Relaxed crystal structures

K2PdS2 (Immm), relaxed in r2SCAN+rVV10:
{"group": "Immm", "cell": {"a": 9.27, "b": 7.085, "c": 3.6}, "sites": [["Pd", "2a", 0, 0, 0], ["S", "4h", 0, 0.2189, 0.5], ["K", "4f", 0.3084, 0, 0.5]]}

K2S2 (P-62m), relaxed in r2SCAN+rVV10:
{"group": "P-62m", "cell": {"a": 8.449, "c": 5.778}, "sites": [["K", "3f", 0.3074, 0, 0], ["K", "3g", 0.6421, 0, 0.5], ["S", "2e", 0, 0, 0.3164], ["S", "4h", "1/3", "2/3", 0.1851]]}

K2NiS2 (Immm), relaxed in r2SCAN+rVV10:
{"group": "Immm", "cell": {"a": 9.296, "b": 7.024, "c": 3.397}, "sites": [["Ni", "2a", 0, 0, 0], ["S", "4h", 0, 0.2067, 0.5], ["K", "4f", 0.3097, 0, 0.5]]}

K2S2 (Immm), relaxed in r2SCAN+rVV10:
{"group": "Immm", "cell": {"a": 4.754, "b": 8.334, "c": 6.437}, "sites": [["K", "4g", 0, 0.2803, 0], ["S", "4i", 0, 0, 0.3349]]}

K3S2 (Immm), relaxed in r2SCAN+rVV10:
{"group": "Immm", "cell": {"a": 5.074, "b": 7.805, "c": 16.768}, "sites": [["K", "4h", 0, 0.2551, 0.5], ["K", "8l", 0, 0.2752, 0.1856], ["S", "4i", 0, 0, 0.0625], ["S", "4i", 0, 0, 0.3357]]}

K3VS4 (I-43m), relaxed in r2SCAN+rVV10:
{"group": "I-43m", "cell": {"a": 7.566}, "sites": [["V", "2a", 0, 0, 0], ["K", "6b", 0, 0.5, 0.5], ["S", "8c", 0.1649, 0.1649, 0.1649]]}

K2S3 (Cmc21), relaxed in r2SCAN+rVV10:
{"group": "Cmc2_1", "cell": {"a": 7.264, "b": 9.907, "c": 7.323}, "sites": [["K", "4a", 0, 0.4231, -0.1122], ["K", "4a", 0, 0.8949, 0.161], ["S", "4a", 0, 0.2043, 0.2067], ["S", "8b", 0.2297, 0.159, 0.0452]]}

K2NiS2 (Ibam), relaxed in r2SCAN+rVV10:
{"group": "Ibam", "cell": {"a": 6.474, "b": 12.664, "c": 6.072}, "sites": [["Ni", "4a", 0, 0, 0.25], ["S", "8j", 0.1759, 0.1024, 0], ["K", "8j", 0.1665, 0.3532, 0]]}

K2NiS2 (Cmc21), relaxed in r2SCAN+rVV10:
{"group": "Cmc2_1", "cell": {"a": 3.401, "b": 11.506, "c": 11.666}, "sites": [["Ni", "4a", 0, 0.8725, 0.25], ["S", "4a", 0, 0.4464, 0.3509], ["S", "4a", 0, 0.2999, 0.1486], ["K", "4a", 0, 0.1728, 0.4115], ["K", "4a", 0, 0.5765, 0.1152]]}

K2NiS2 (Immm), relaxed in r2SCANh:
{"group": "Immm", "cell": {"a": 9.356, "b": 7.096, "c": 3.401}, "sites": [["Ni", "2a", 0, 0, 0], ["S", "4h", 0, 0.2057, 0.5], ["K", "4f", 0.3104, 0, 0.5]]}

K2NiS2 (Ibam), relaxed in r2SCANh:
{"group": "Ibam", "cell": {"a": 6.64, "b": 12.628, "c": 6.125}, "sites": [["Ni", "4a", 0, 0, 0.25], ["S", "8j", 0.1816, 0.1004, 0], ["K", "8j", 0.1671, 0.3533, 0]]}
